Relaxed structures from a DFT study of interstitial O in a stack of amorphous SiO2 between W(110) electrodes with 1.8 more O per nm²

They can include metastable forms and reference structures, such as a clean host or a free molecule. Learned potentials proposed many of the starting structures, and made any amorphous part.

A periodic cell (O89Si42W80, net moment 1 μB), relaxed in r2SCAN:
211
Lattice="10.3903 0 0 -0.9665 10.9352 0 -0.2517 0.1854 28.5245" pbc="T T T"
W 7.35 0.671 -0.001
W 7.149 3.426 0.028
W 4.337 6.828 0.018
W 6.71 8.931 0
W 1.366 10.216 0.028
W 4.744 1.255 0.067
W 9.823 2.667 0.064
W 1.877 4.703 0.084
W 6.984 6.139 0.095
W 1.542 7.532 0.093
W 9.425 8.056 0.108
W 4.083 9.571 0.089
W 9.169 10.792 0.061
W 3.532 0.334 2.228
W 0.902 0.972 2.241
W 8.623 1.677 2.196
W 5.976 2.391 2.243
W 3.325 3.048 2.241
W 0.652 3.697 2.231
W 8.403 4.398 2.225
W 5.718 5.097 2.227
W 3.082 5.79 2.234
W 0.426 6.43 2.248
W 8.159 7.113 2.214
W 5.484 7.84 2.242
W 2.837 8.536 2.245
W 7.899 9.866 2.212
W 0.184 9.184 2.265
W 5.249 10.587 2.279
W 9.599 5.435 4.45
W 7.417 0.657 4.492
W 4.764 1.337 4.498
W 2.116 2.009 4.478
W 9.837 2.69 4.491
W 7.179 3.379 4.468
W 4.51 4.073 4.49
W 1.866 4.745 4.477
W 6.939 6.108 4.477
W 4.275 6.811 4.467
W 1.634 7.479 4.484
W 9.363 8.173 4.476
W 6.706 8.848 4.465
W 4.028 9.556 4.496
W 1.382 10.222 4.491
W 9.116 10.906 4.479
W 0.901 0.979 6.749
W 8.639 1.683 6.748
W 3.326 3.038 6.737
W 0.658 3.716 6.678
W 8.385 4.398 6.722
W 5.731 5.093 6.703
W 0.414 6.437 6.717
W 8.157 7.156 6.681
W 5.471 7.837 6.688
W 2.829 8.505 6.712
W 0.203 9.149 6.731
W 7.933 9.904 6.702
W 3.573 0.291 6.765
W 5.972 2.36 6.784
W 3.049 5.773 6.752
W 5.25 10.574 6.761
W 9.634 5.389 8.807
W 4.235 6.879 8.768
W 6.734 8.832 8.818
W 2.022 2.01 8.867
W 7.185 3.422 8.877
W 1.857 4.737 8.906
W 6.946 6.158 8.868
W 9.365 8.161 8.933
W 1.467 10.118 8.904
W 9.148 10.793 8.909
W 9.796 2.716 8.951
W 4.101 9.478 9.012
W 7.398 0.634 9.098
W 4.754 1.351 9.073
W 4.479 4.017 9.069
W 1.611 7.471 9.213
O 3.013 0.691 10.081
O 6.235 4.67 10.345
O 0.444 1.487 10.356
O 8.247 2.468 10.454
O 3.214 4.817 10.621
O 4.512 2.7 10.759
Si 7.583 7.784 10.976
Si 6.029 9.962 10.988
O 1.415 7.286 11.119
O 9.244 7.67 11.289
O 4.357 9.542 11.278
Si 6.965 5.553 11.599
Si 3.454 3.567 11.679
Si 0.781 1.887 11.95
O 2.043 2.864 11.961
Si 8.379 2.988 12.048
O 6.898 8.92 11.996
O 8.188 4.593 12.064
Si 0.232 7.574 12.195
O 9.869 2.631 12.509
O 1.082 0.615 12.836
O 5.892 5.801 12.763
O 0.414 9.039 12.791
O 7.232 2.284 12.891
Si 3.975 9.87 12.859
O 4.044 4.016 13.092
O 2.54 10.545 13.07
O 5.187 10.904 13.099
O 0.176 6.519 13.432
Si 0.981 10.361 13.48
O 4.197 8.578 13.767
Si 5.007 5.05 13.896
Si 6.778 1.173 13.983
O 8.083 0.63 14.733
O 4.134 6.13 14.683
O 2.042 7.65 14.826
O 5.58 1.731 14.901
O 5.942 4.291 14.931
Si 3.636 7.628 14.947
Si 0.628 6.876 14.984
O 0.764 10.327 15.067
O 8.786 3.836 15.527
O -0.388 7.965 15.576
Si 5.809 3.003 15.921
O 0.773 5.697 16.037
Si -0.175 9.477 16.1
O 8.726 10.024 16.11
Si 8.565 0.215 16.233
O 4.101 8.186 16.378
O 7.124 2.7 16.721
O 4.55 3.256 16.877
Si 8.837 3.021 16.973
O 6.319 10.476 16.953
O 9.186 1.409 17.063
O 0.118 3.409 17.071
Si 0.871 4.762 17.367
O 0.561 9.52 17.529
O 2.443 4.512 17.626
O 5.023 0.464 17.982
Si 4.098 7.976 17.985
Si 3.607 3.555 18.145
O 4.789 6.551 18.277
Si 5.439 10.588 18.274
O 8.477 3.686 18.431
O 2.572 8.113 18.54
O 3.088 2.131 18.721
O 0.327 5.48 18.745
O 5.019 9.085 18.712
Si 1.4 9.204 18.863
Si 3.981 0.872 19.171
O 4.391 4.269 19.383
O 7.179 0.37 19.511
O 2.053 10.551 19.475
Si 5.212 5.65 19.554
O 6.779 5.3 19.66
Si 7.828 4.06 19.811
O 0.378 8.661 19.989
Si 0.162 5.082 20.306
O 4.908 1.248 20.457
O 7.068 2.831 20.555
Si 6.517 1.323 20.654
O 9.083 4.542 20.725
O 1.329 4.014 20.752
O 4.789 6.503 20.867
O 0.38 6.371 21.248
Si 0.236 7.95 21.426
O 4.071 8.803 22.017
O 6.871 0.732 22.125
Si 5.037 7.492 22.106
O 9.205 8.337 22.103
Si 1.937 3.703 22.212
O 6.607 7.849 22.241
O 2.87 2.377 22.328
O 1.443 8.372 22.411
O 2.402 10.78 22.598
O 2.85 4.934 22.709
O 9.296 1.505 22.826
Si 2.731 9.228 22.828
Si 7.89 8.454 23.016
Si 8.028 0.566 23.219
O 0.689 3.475 23.239
Si 2.835 1.142 23.378
O 7.556 9.984 23.374
O 4.589 6.744 23.465
Si 0.077 2.088 23.788
O 1.272 0.99 23.851
Si 3.768 5.445 23.912
O 4.868 4.354 24.394
O 8.169 7.693 24.438
O 2.973 8.959 24.414
O 7.513 1.061 24.7
O 3.75 1.31 24.72
O 7.359 3.666 24.971
O 9.719 2.398 25.212
O 2.828 5.811 25.166
Si 8.125 2.34 25.474
Si 6.06 4.489 25.461
O 6.515 6.041 25.658
Si 7.874 6.922 25.805
Si 2.548 8.899 25.942
Si 3.375 1.067 26.307
O 1.54 7.651 26.333
O 1.813 10.327 26.341
O 9.095 6.012 26.37
O 1.919 1.883 26.457
Si 2.138 6.031 26.605
O 5.562 3.91 26.896
O 3.87 8.592 26.875
O 7.934 2.329 27.129
O 7.551 7.923 27.111
O 7.302 10.613 27.383
W 1.799 2.203 28.322
W 9.405 5.551 28.252
W 4.266 4.365 28.521

A periodic cell (O89Si42W80), relaxed in r2SCAN:
211
Lattice="10.3903 0 0 -0.9665 10.9352 0 -0.2517 0.1854 28.5245" pbc="T T T"
W 4.76 1.23 0.038
W 7.161 3.406 0.026
W 1.381 10.189 0.008
W 9.184 10.77 0.042
W 9.848 2.641 0.068
W 1.893 4.676 0.077
W 7 6.114 0.092
W 1.558 7.505 0.072
W 9.438 8.032 0.089
W 4.093 9.543 0.065
W 3.544 0.317 2.204
W 0.915 0.955 2.223
W 8.634 1.658 2.186
W 5.985 2.375 2.225
W 3.338 3.029 2.221
W 0.666 3.68 2.223
W 8.414 4.381 2.22
W 5.726 5.083 2.212
W 3.091 5.772 2.217
W 0.438 6.415 2.235
W 8.17 7.099 2.201
W 5.496 7.825 2.224
W 2.849 8.517 2.224
W 0.197 9.167 2.243
W 7.912 9.848 2.194
W 5.26 10.569 2.252
W 9.606 5.426 4.436
W 4.279 6.8 4.448
W 6.71 8.838 4.442
W 7.422 0.647 4.469
W 4.769 1.325 4.476
W 2.122 1.998 4.458
W 9.845 2.679 4.477
W 7.185 3.371 4.451
W 4.514 4.062 4.472
W 1.873 4.734 4.463
W 6.944 6.099 4.46
W 1.64 7.468 4.466
W 9.371 8.163 4.457
W 4.033 9.545 4.473
W 1.389 10.211 4.47
W 9.125 10.894 4.456
W 3.57 0.287 6.738
W 0.9 0.973 6.726
W 8.639 1.68 6.72
W 3.324 3.033 6.719
W 0.657 3.714 6.667
W 8.386 4.394 6.702
W 5.728 5.085 6.683
W 3.048 5.77 6.738
W 0.419 6.432 6.703
W 8.157 7.149 6.661
W 5.468 7.827 6.661
W 2.828 8.498 6.696
W 0.205 9.143 6.711
W 7.937 9.903 6.675
W 5.252 10.569 6.734
W 5.969 2.356 6.758
W 2.009 2.005 8.837
W 7.182 3.416 8.846
W 9.635 5.398 8.797
W 6.948 6.157 8.842
W 4.235 6.885 8.753
W 6.717 8.823 8.792
W 9.794 2.716 8.935
W 1.85 4.745 8.897
W 9.362 8.16 8.89
W 1.461 10.123 8.88
W 9.142 10.799 8.882
W 7.405 0.643 9.046
W 4.753 1.348 9.039
W 4.457 4.022 9.047
W 4.103 9.497 8.971
W 1.61 7.487 9.248
O 3.011 0.7 10.048
O 6.197 4.631 10.3
O 0.43 1.501 10.367
O 8.227 2.501 10.47
O 3.159 4.761 10.64
O 4.531 2.676 10.744
Si 7.545 7.812 10.927
Si 6.063 9.935 10.916
O 1.372 7.426 11.189
O 9.175 7.547 11.293
O 4.374 9.745 11.294
Si 6.897 5.576 11.503
Si 3.451 3.504 11.659
Si 0.735 1.917 11.944
O 2.112 2.717 12.043
Si 8.375 3.036 12.03
O 6.874 8.913 12.005
O 8.041 4.613 12.142
Si 0.133 7.588 12.218
O 9.912 2.84 12.456
O 5.756 5.917 12.587
Si 3.76 10.121 12.764
O 2.192 10.424 12.783
O 0.799 0.645 12.901
O 0.016 9.03 12.907
O 7.394 2.238 13.004
O 4.045 4.006 13.072
O 5.441 0.549 13.212
Si 0.725 10.356 13.433
O 0.182 6.548 13.494
Si 4.871 5.224 13.736
O 4.136 8.901 13.735
Si 6.629 1.251 14.016
O 3.936 6.338 14.391
O 7.618 0.118 14.594
Si 3.59 7.845 14.803
O 1.99 7.862 14.846
O 5.8 4.67 14.904
Si 0.665 6.951 15.01
O 0.72 10.35 15.052
O 6.009 2.07 15.255
O -0.35 7.948 15.765
O 8.654 10.026 15.896
Si 6.064 3.515 15.974
O 0.92 5.707 15.998
Si 7.4 10.981 16.021
Si -0.238 9.531 16.087
O 4.174 8.306 16.236
O 8.862 1.513 16.422
O 7.577 3.819 16.465
O -0.161 3.577 16.942
Si 8.767 2.944 17.119
O 4.954 3.484 17.136
O 6.443 10.38 17.158
Si 0.917 4.725 17.283
O 2.417 4.173 17.471
O 0.289 9.803 17.589
Si 3.889 8.061 17.801
O 5.122 0.352 18.097
O 5.528 6.212 18.143
O 4.061 6.451 18.093
Si 3.723 3.558 18.186
O 2.35 8.316 18.199
Si 5.48 10.4 18.418
O 3.279 2.093 18.696
O 8.333 2.777 18.659
O 0.431 5.374 18.698
O 4.936 8.895 18.694
Si 1.235 9.333 18.806
Si 4.053 0.805 19.243
O 4.307 4.304 19.512
O 1.995 10.582 19.493
Si 5.444 5.45 19.622
O 6.208 10.995 19.738
O 6.918 4.826 19.788
O 0.339 8.627 19.939
Si 7.923 3.574 19.997
Si 0.262 4.963 20.262
O 4.937 1.098 20.576
O 9.286 4.167 20.6
O 1.503 4.009 20.707
O 5.072 6.5 20.777
Si 6.525 1.013 20.893
O 7.18 2.491 20.927
O 0.224 6.297 21.148
Si 0.232 7.885 21.373
O 4.103 8.718 21.958
Si 5.137 7.46 22.073
O 9.262 8.339 22.113
Si 2.003 3.619 22.198
O 6.823 0.371 22.341
O 2.908 2.279 22.3
O 6.674 7.901 22.277
O 1.522 8.205 22.281
O 2.363 10.658 22.561
O 2.869 4.854 22.747
O 9.249 1.391 22.842
Si 2.752 9.114 22.783
O 0.673 3.371 23.106
Si 7.982 8.395 23.087
Si 8.057 0.416 23.378
Si 2.841 1.038 23.355
O 4.658 6.649 23.373
O 7.705 9.891 23.601
Si 0.072 2.012 23.742
O 1.269 0.918 23.799
Si 3.826 5.391 23.913
O 4.915 4.284 24.365
O 8.285 7.523 24.416
O 2.97 8.848 24.363
O 3.765 1.218 24.676
O 7.548 0.998 24.81
O 7.391 3.616 24.945
O 9.755 2.378 25.166
O 2.934 5.818 25.171
Si 8.173 2.322 25.498
Si 6.093 4.435 25.451
O 6.537 5.99 25.621
Si 7.915 6.832 25.815
Si 2.57 8.85 25.913
Si 3.396 1.011 26.284
O 1.571 7.604 26.315
O 1.827 10.278 26.282
O 1.953 1.847 26.421
O 9.116 5.909 26.378
Si 2.231 6.005 26.623
O 3.909 8.584 26.826
O 5.583 3.859 26.876
O 7.987 2.336 27.139
O 7.584 7.886 27.066
O 7.317 10.593 27.364
W 1.813 2.176 28.296
W 9.418 5.52 28.276
W 7.115 0.83 28.515
W 4.281 4.342 28.502
W 4.101 6.997 28.52
W 6.479 9.088 28.502

A periodic cell (O89Si42W80), relaxed in r2SCAN:
211
Lattice="10.3903 0 0 -0.9665 10.9352 0 -0.2517 0.1854 28.5245" pbc="T T T"
W 7.15 3.421 0.025
W 4.336 6.821 0
W 1.368 10.207 0.021
W 4.75 1.242 0.052
W 9.834 2.657 0.069
W 1.877 4.689 0.091
W 6.992 6.127 0.094
W 1.544 7.52 0.091
W 9.424 8.046 0.098
W 4.083 9.555 0.075
W 9.171 10.784 0.051
W 3.538 0.325 2.216
W 0.907 0.964 2.232
W 8.626 1.668 2.19
W 5.978 2.384 2.232
W 3.331 3.037 2.231
W 0.657 3.688 2.229
W 8.407 4.39 2.221
W 5.718 5.091 2.215
W 3.084 5.781 2.226
W 0.428 6.422 2.244
W 8.162 7.106 2.205
W 5.488 7.833 2.23
W 2.842 8.527 2.235
W 7.905 9.857 2.202
W 0.187 9.176 2.254
W 5.255 10.579 2.262
W 9.603 5.428 4.441
W 6.709 8.84 4.449
W 7.42 0.65 4.476
W 4.767 1.329 4.484
W 2.119 2.003 4.466
W 9.841 2.682 4.483
W 7.182 3.373 4.456
W 4.512 4.065 4.478
W 1.869 4.737 4.47
W 6.942 6.101 4.464
W 4.277 6.803 4.454
W 1.637 7.472 4.473
W 9.368 8.166 4.464
W 4.032 9.549 4.481
W 1.386 10.215 4.479
W 9.121 10.898 4.464
W 3.574 0.287 6.745
W 0.902 0.972 6.734
W 8.64 1.677 6.73
W 3.327 3.033 6.727
W 0.659 3.712 6.673
W 8.388 4.39 6.708
W 5.731 5.081 6.688
W 3.051 5.767 6.742
W 0.42 6.43 6.708
W 8.161 7.146 6.665
W 5.471 7.825 6.664
W 2.833 8.498 6.7
W 0.209 9.144 6.714
W 7.939 9.9 6.683
W 5.256 10.565 6.742
W 5.972 2.352 6.769
W 2.019 2.005 8.844
W 9.64 5.386 8.803
W 6.947 6.138 8.84
W 4.245 6.875 8.754
W 6.724 8.806 8.798
W 9.8 2.71 8.94
W 7.188 3.406 8.855
W 1.861 4.739 8.906
W 9.369 8.153 8.897
W 1.473 10.122 8.884
W 9.151 10.789 8.888
W 4.114 9.495 8.975
W 7.414 0.631 9.069
W 4.759 1.337 9.052
W 4.466 4.02 9.061
W 1.628 7.483 9.204
O 3.011 0.697 10.061
O 6.21 4.623 10.314
O 0.441 1.489 10.362
O 8.229 2.457 10.469
O 3.175 4.758 10.656
O 4.538 2.669 10.753
Si 7.56 7.771 10.928
Si 6.092 9.897 10.93
O 1.423 7.407 11.147
O 9.217 7.521 11.217
O 4.422 9.658 11.335
Si 6.924 5.542 11.527
Si 3.464 3.5 11.674
Si 0.764 1.882 11.942
O 2.108 2.734 12.043
Si 8.384 2.973 12.037
O 6.932 8.887 12.012
O 8.057 4.552 12.148
Si 0.17 7.545 12.154
O 9.913 2.754 12.476
O 5.79 5.873 12.624
Si 3.837 9.993 12.825
O 2.268 10.295 12.838
O 0.898 0.591 12.861
O 0.038 8.973 12.868
O 7.401 2.163 13.001
O 4.066 3.972 13.095
O 5.518 0.417 13.285
O 0.216 6.463 13.392
Si 0.77 10.277 13.417
Si 4.96 5.129 13.784
O 4.251 8.782 13.801
Si 6.736 1.123 14.032
O 6.831 10.945 14.535
O 4.082 6.219 14.553
O 2.057 7.761 14.711
O 5.96 4.489 14.849
Si 0.73 6.855 14.896
Si 3.653 7.732 14.856
O 0.698 10.273 15.031
O 6.155 1.904 15.318
O -0.295 7.821 15.666
O 1.025 5.626 15.88
Si 6.243 3.381 15.969
Si 7.563 10.923 15.978
Si -0.161 9.376 16.081
O 8.697 9.822 16.077
O 9.208 1.426 16.191
O 4.107 8.187 16.332
O 7.785 3.643 16.397
O 0.07 3.498 16.89
Si 9.027 2.793 16.993
O 5.137 3.449 17.14
O 6.507 10.61 17.135
Si 1.08 4.706 17.203
O 2.621 4.263 17.366
O 0.54 9.556 17.518
Si 4.095 7.965 17.926
O 5.142 0.347 18.073
Si 3.856 3.558 18.126
O 4.652 6.485 18.237
Si 5.553 10.487 18.392
O 8.645 2.503 18.54
O 2.592 8.188 18.501
O 3.319 2.114 18.602
O 0.578 5.375 18.604
O 5.152 8.948 18.65
Si 1.39 9.235 18.845
O 7.201 4.62 18.857
Si 4.066 0.823 19.194
O 4.338 4.32 19.485
O 2.023 10.593 19.455
Si 5.086 5.742 19.607
O 7.194 0.157 19.734
Si 8.085 3.484 19.694
O 6.711 5.564 19.877
O 0.38 8.643 19.951
Si 0.324 4.98 20.164
O 9.316 4.207 20.42
O 4.924 1.182 20.529
O 7.162 2.64 20.703
O 1.529 4.011 20.669
Si 6.516 1.155 20.827
O 4.685 6.649 20.864
O 0.275 6.293 21.079
Si 0.226 7.873 21.363
O 9.216 8.263 22.069
O 4.072 8.882 22.07
Si 2.005 3.686 22.183
Si 5.018 7.563 22.153
O 6.806 0.604 22.31
O 2.908 2.351 22.337
O 6.597 7.878 22.252
O 1.483 8.222 22.313
O 2.243 10.717 22.567
O 2.869 4.935 22.703
O 9.249 1.497 22.818
Si 2.665 9.191 22.827
Si 7.923 8.408 23.024
O 0.664 3.473 23.086
Si 8.059 0.503 23.317
Si 2.8 1.108 23.382
O 7.664 9.947 23.407
O 4.571 6.764 23.473
Si 0.05 2.127 23.738
O 1.233 1.027 23.836
Si 3.764 5.453 23.928
O 4.862 4.355 24.376
O 8.208 7.622 24.415
O 2.87 8.925 24.403
O 3.743 1.235 24.695
O 7.598 0.999 24.798
O 7.321 3.613 24.929
O 9.727 2.494 25.156
O 2.805 5.8 25.159
Si 6.054 4.467 25.45
Si 8.15 2.353 25.491
O 6.528 6.013 25.613
Si 7.889 6.881 25.804
Si 2.51 8.889 25.955
Si 3.372 1.044 26.305
O 1.525 7.629 26.34
O 1.772 10.319 26.328
O 1.938 1.894 26.436
O 9.104 5.968 26.361
Si 2.173 6.025 26.635
O 3.868 8.608 26.834
O 5.56 3.89 26.879
O 7.969 2.35 27.132
O 7.558 7.908 27.077
O 7.305 10.605 27.374
W 1.8 2.195 28.313
W 9.408 5.54 28.259
W 7.104 0.846 28.52
W 4.268 4.356 28.509
W 6.464 9.102 28.511

A periodic cell (O89Si42W80, net moment 1 μB), relaxed in r2SCAN:
211
Lattice="10.3903 0 0 -0.9665 10.9352 0 -0.2517 0.1854 28.5245" pbc="T T T"
W 4.724 1.228 0.002
W 9.81 2.65 0.026
W 7.133 3.389 0.008
W 1.859 4.685 0.036
W 6.924 6.106 0.013
W 4.074 9.548 0.016
W 9.157 10.777 0.02
W 1.523 7.509 0.055
W 9.41 8.043 0.061
W 3.525 0.319 2.173
W 0.893 0.959 2.198
W 8.614 1.659 2.156
W 5.964 2.372 2.198
W 3.316 3.035 2.198
W 0.643 3.681 2.193
W 8.389 4.388 2.179
W 5.71 5.086 2.181
W 3.068 5.779 2.193
W 0.415 6.416 2.205
W 8.146 7.097 2.159
W 5.471 7.823 2.186
W 2.827 8.523 2.193
W 0.174 9.171 2.221
W 7.887 9.848 2.167
W 5.237 10.571 2.227
W 7.407 0.644 4.441
W 2.106 1.996 4.433
W 9.827 2.679 4.446
W 7.17 3.368 4.422
W 4.501 4.06 4.444
W 1.857 4.734 4.434
W 9.589 5.424 4.406
W 6.93 6.098 4.428
W 4.266 6.8 4.419
W 1.625 7.469 4.438
W 9.353 8.16 4.426
W 6.696 8.835 4.415
W 4.019 9.543 4.445
W 1.372 10.209 4.444
W 9.107 10.892 4.43
W 4.753 1.324 4.45
W 0.648 3.709 6.636
W 8.152 7.147 6.634
W 5.465 7.825 6.637
W 3.563 0.284 6.712
W 0.89 0.97 6.7
W 8.629 1.675 6.698
W 5.963 2.35 6.734
W 3.317 3.03 6.691
W 8.377 4.39 6.675
W 5.725 5.083 6.656
W 3.042 5.767 6.706
W 0.409 6.429 6.669
W 2.824 8.497 6.666
W 0.198 9.141 6.685
W 7.927 9.896 6.651
W 5.245 10.563 6.712
W 4.237 6.876 8.723
W 2.01 2.003 8.811
W 7.182 3.413 8.826
W 9.632 5.391 8.764
W 6.948 6.154 8.822
W 6.723 8.817 8.777
W 9.786 2.709 8.903
W 1.851 4.738 8.86
W 9.365 8.156 8.872
W 4.101 9.49 8.943
W 1.461 10.117 8.854
W 9.136 10.792 8.863
W 7.401 0.63 9.038
W 4.751 1.336 9.016
W 4.47 4.021 9.008
W 1.618 7.475 9.189
O 3.002 0.696 10.024
O 0.426 1.482 10.314
O 6.217 4.648 10.283
O 8.228 2.488 10.442
O 3.196 4.781 10.585
O 4.535 2.677 10.692
Si 7.595 7.8 10.93
Si 6.061 9.918 10.916
O 1.42 7.343 11.102
O 9.235 7.579 11.279
O 4.423 9.68 11.363
Si 6.919 5.574 11.514
Si 3.466 3.52 11.612
Si 0.766 1.895 11.894
O 2.093 2.773 11.93
Si 8.398 3.032 12.007
O 6.935 8.928 11.98
O 8.112 4.623 12.071
Si 0.225 7.577 12.176
O 9.924 2.774 12.427
O 5.791 5.869 12.618
O 0.948 0.623 12.816
O 0.268 9.048 12.786
Si 3.933 10.028 12.898
O 2.41 10.521 12.938
O 7.391 2.298 12.994
O 4.061 3.968 13.028
O 5.829 0.318 13.324
O 0.285 6.545 13.443
Si 0.882 10.372 13.425
Si 4.891 5.151 13.755
O 4.234 8.777 13.851
Si 6.887 1.228 14.095
O 3.925 6.23 14.417
O 8.123 0.342 14.637
O 5.824 4.544 14.882
Si 3.643 7.731 14.923
O 2.046 7.874 14.889
Si 0.701 6.97 14.985
O 0.741 10.382 15.02
O 6.145 1.976 15.311
O -0.397 8 15.558
Si 6.135 3.444 16.006
O 0.946 5.79 16.028
Si -0.068 9.488 16.119
Si 8.583 0.13 16.185
O 8.886 10.133 16.331
O 4.248 8.043 16.374
O 7.638 3.809 16.461
O 8.929 1.542 16.818
O -0.09 3.656 16.886
O 6.416 10.385 16.994
Si 8.853 3.073 17.241
O 5.026 3.456 17.167
Si 0.978 4.787 17.314
O 2.499 4.228 17.367
O 0.797 9.453 17.459
O 5.151 0.345 17.993
Si 4.24 7.863 17.991
Si 3.721 3.526 18.148
O 4.922 6.435 18.289
Si 5.553 10.479 18.333
O 2.721 8.024 18.533
O 3.262 2.041 18.586
O 0.537 5.395 18.728
O 5.167 8.964 18.732
O 8.493 3.16 18.785
Si 1.538 9.107 18.854
Si 4.09 0.783 19.152
O 4.188 4.301 19.493
O 2.153 10.48 19.456
O 7.258 0.314 19.562
Si 5.223 5.543 19.614
O 6.74 4.994 19.669
O 0.495 8.562 19.92
Si 7.853 3.88 20.07
O 9.407 6.759 20.073
Si 0.132 5.248 20.346
O 4.971 1.176 20.461
O 1.236 3.97 20.689
Si 6.561 1.18 20.768
O 9.108 4.505 20.849
O 7.108 2.694 20.889
O 4.891 6.45 20.895
Si 0.068 7.738 21.292
O 0.756 6.248 21.505
O 3.83 8.662 21.922
Si 1.881 3.681 22.121
Si 4.938 7.494 22.113
O 9.083 8.207 22.085
O 6.876 0.461 22.186
O 2.789 2.32 22.232
O 6.443 8.035 22.285
O 1.136 8.503 22.36
O 2.393 10.762 22.566
O 2.9 4.826 22.651
Si 2.511 9.167 22.742
O 9.246 1.474 22.833
Si 7.827 8.416 23.023
O 0.674 3.46 23.216
Si 8.048 0.471 23.286
Si 2.783 1.117 23.31
O 4.553 6.712 23.476
O 7.671 9.939 23.542
O 1.233 0.967 23.83
Si 0.054 2.081 23.758
Si 3.718 5.405 23.877
O 2.828 8.878 24.332
O 4.827 4.358 24.442
O 8.027 7.525 24.389
O 7.485 1.048 24.721
O 3.701 1.308 24.664
O 7.321 3.669 24.981
O 2.715 5.769 25.091
O 9.697 2.408 25.188
Si 8.109 2.34 25.455
Si 6.008 4.444 25.507
Si 7.842 6.864 25.812
O 6.463 5.978 25.882
Si 2.463 8.858 25.867
Si 3.33 1.033 26.236
O 1.455 7.619 26.304
O 1.761 10.299 26.295
O 1.879 1.86 26.418
O 9.076 5.967 26.357
Si 2.011 5.986 26.517
O 3.783 8.554 26.815
O 5.508 3.78 26.908
O 7.926 2.319 27.116
O 7.579 7.934 27.078
O 7.296 10.595 27.341
W 9.386 5.529 28.247
W 1.789 2.183 28.274
W 7.083 0.823 28.482
W 4.229 4.337 28.505
W 4.056 6.987 28.493
W 6.441 9.097 28.474
W 1.093 10.382 28.506
